Relaxed surfaces of HfPd5Sb2 (I4/mmm)

Miller indices refer to the conventional cell with roughly a = 3.9 Å, c = 19.3 Å. A slab's termination, or an adsorbate's site, needn't be the most stable one. Unless it was free, the lattice is the bulk crystal's, which may come from another functional.

A (001) slab (2 Hf, 10 Pd and 4 Sb atoms), relaxed in r2SCAN:
16
Lattice="3.9542 0 0 0 3.9542 0 0 0 32.8968" pbc="T T F"
Sb 0 0 7.478
Pd 1.977 0 9.258
Pd 0 1.977 9.258
Pd 0 0 11.248
Hf 1.977 1.977 11.257
Pd 1.977 0 13.245
Pd 0 1.977 13.245
Sb 0 0 15.038
Sb 1.977 1.977 17.859
Pd 1.977 0 19.652
Pd 0 1.977 19.652
Hf 0 0 21.64
Pd 1.977 1.977 21.649
Pd 1.977 0 23.639
Pd 0 1.977 23.639
Sb 1.977 1.977 25.419
